Relaxed surfaces of LuInF6 (Fm-3m)

Miller indices refer to the conventional cell with roughly a = 8.4 Å. A slab's termination, or an adsorbate's site, needn't be the most stable one. Unless it was free, the lattice is the bulk crystal's, which may come from another functional.

A (100) slab (18 F, 3 In and 3 Lu atoms), relaxed in r2SCAN:
24
Lattice="5.9401 0 0 0 5.9401 0 0 0 27.8965" pbc="T T F"
F 0 0 7.627
Lu 0 0 9.584
F 1.539 1.539 9.639
F 4.401 1.539 9.639
F 1.539 4.401 9.639
F 4.401 4.401 9.639
In 2.97 2.97 9.821
F 2.97 2.97 11.844
F 0 0 11.851
In 0 0 13.948
F 1.469 1.469 13.948
F 4.471 1.469 13.948
Lu 2.97 2.97 13.948
F 1.469 4.471 13.948
F 4.471 4.471 13.948
F 0 0 16.045
F 2.97 2.97 16.053
In 2.97 2.97 18.076
Lu 0 0 18.312
F 1.539 1.539 18.258
F 4.401 1.539 18.258
F 1.539 4.401 18.258
F 4.401 4.401 18.258
F 0 0 20.27

A (100) slab (18 F, 3 In and 3 Lu atoms), relaxed in r2SCAN with the first 8 atoms held:
24
Lattice="5.9401 0 0 0 5.9401 0 0 0 25.7685" pbc="T T F"
In 0 0 11.82
F 1.465 1.465 11.82
F 4.475 1.465 11.82
Lu 2.97 2.97 11.82
F 1.465 4.475 11.82
F 4.475 4.475 11.82
F 0 0 13.893
F 2.97 2.97 13.948
F 1.458 1.458 7.176
F 4.482 1.458 7.176
F 1.458 4.482 7.176
F 4.482 4.482 7.176
In 2.97 2.97 7.509
Lu 0 0 7.654
F 2.97 2.97 9.544
F 0 0 9.655
F 1.498 1.498 15.877
F 4.442 1.498 15.877
F 1.498 4.442 15.877
F 4.442 4.442 15.877
Lu 0 0 16.148
In 2.97 2.97 16.114
F 0 0 18.137
F 2.97 2.97 18.103

A (110) slab (24 F, 4 In and 4 Lu atoms), relaxed in r2SCAN with the first 12 atoms held:
32
Lattice="5.9401 0 0 0 8.4006 0 0 0 27.1596" pbc="T T F"
In 2.97 0 12.095
F 2.97 2.072 12.095
Lu 2.97 4.2 12.095
F 2.97 6.328 12.095
F 1.505 0 13.56
F 4.435 0 13.56
F 1.465 4.2 13.599
F 4.475 4.2 13.599
Lu 0 0 15.065
F 0 2.128 15.065
In 0 4.2 15.065
F 0 6.273 15.065
F 5.9 0 7.251
F 5.332 4.2 7.366
Lu 0.018 0 9.191
In 0.011 4.2 9.184
F 0.106 2.128 9.411
F 0.106 6.273 9.411
F 1.663 4.2 10.414
F 1.666 0 10.504
F 4.358 0 10.559
F 4.546 4.2 10.689
F 1.576 0 16.471
F 1.388 4.2 16.601
F 4.633 0 16.745
F 4.636 4.2 16.655
F 3.076 2.072 17.749
F 3.076 6.328 17.749
In 2.981 0 17.976
Lu 2.988 4.2 17.969
F 2.362 0 19.793
F 2.93 4.2 19.909

A (210) slab (72 F, 12 In and 12 Lu atoms), relaxed in r2SCAN with the first 36 atoms held:
96
Lattice="10.2885 0 0 -3.4295 15.3372 0 0 0 26.4856" pbc="T T F"
F 10.266 0.01 11.352
F 1.737 3.824 11.377
F 3.407 7.679 11.352
F 5.167 11.493 11.377
F 7.728 1.145 12.279
F 2.584 1.176 12.304
In 3.43 3.067 12.304
F -0.869 4.99 12.329
F 4.276 4.959 12.304
Lu 5.144 6.902 12.304
F 0.869 8.814 12.279
F 6.013 8.844 12.304
In 6.859 10.736 12.304
F -2.584 12.628 12.304
F 2.561 12.658 12.329
Lu -1.715 14.57 12.304
F 5.122 2.311 13.23
F -1.737 9.979 13.23
F 6.882 6.125 13.255
F 0.023 13.793 13.255
Lu 6.859 1.534 14.182
F 2.584 3.446 14.157
F 7.728 3.476 14.182
In 8.574 5.368 14.182
F -0.869 7.26 14.182
F 4.276 7.29 14.207
Lu 0 9.202 14.182
F 0.869 11.145 14.182
F 6.013 11.114 14.157
In 1.715 13.037 14.182
F 2.561 14.928 14.182
F -2.584 14.959 14.207
F 8.597 0.757 15.134
F -0.023 4.611 15.109
F 1.737 8.425 15.134
F 3.407 12.28 15.109
F 6.274 6.825 6.86
F -0.585 14.494 6.86
F 6.121 4.285 8.314
F -0.738 11.954 8.314
F 7.527 1.14 8.623
F 1.012 4.545 8.561
In 6.986 6.294 8.566
F 0.668 8.808 8.623
F 4.442 12.213 8.561
In 0.127 13.963 8.566
F 4.669 0.48 8.705
F 8.099 8.148 8.705
Lu 5.755 2.323 8.994
Lu -1.104 9.992 8.994
F 8.544 5.359 9.427
F 1.685 13.027 9.427
F -0.54 2.584 10.175
F 2.889 10.253 10.175
Lu 0.126 4.683 10.321
F 5.959 6.592 10.313
Lu 3.555 12.352 10.321
F -0.9 14.261 10.313
F 4.256 2.727 10.397
F 7.685 10.395 10.397
In 8.572 0.953 10.454
F 7.022 2.637 10.532
F 0.856 6.741 10.459
In 1.713 8.622 10.454
F 0.163 10.306 10.532
F 4.286 14.409 10.459
F 0.858 1.695 16.026
F 4.981 5.799 15.954
In 3.432 7.482 16.032
F 4.288 9.363 16.026
F -1.878 13.467 15.954
In 6.861 15.151 16.032
F 7.748 5.709 16.088
F 0.889 13.378 16.088
F 6.044 1.844 16.172
Lu 1.589 3.752 16.165
F -0.815 9.512 16.172
Lu 5.019 11.421 16.165
F 2.255 5.851 16.31
F 5.684 13.52 16.31
F 3.459 3.077 17.059
F 6.889 10.745 17.059
Lu 6.248 6.112 17.492
Lu -0.611 13.781 17.492
F 3.905 0.287 17.781
F 7.334 7.956 17.781
In 5.017 2.141 17.92
F 0.703 3.891 17.925
F 4.476 7.296 17.863
In -1.842 9.81 17.92
F 4.132 11.559 17.925
F -2.383 14.964 17.863
F 5.882 4.15 18.172
F -0.977 11.819 18.172
F 5.729 1.61 19.625
F -1.13 9.279 19.625
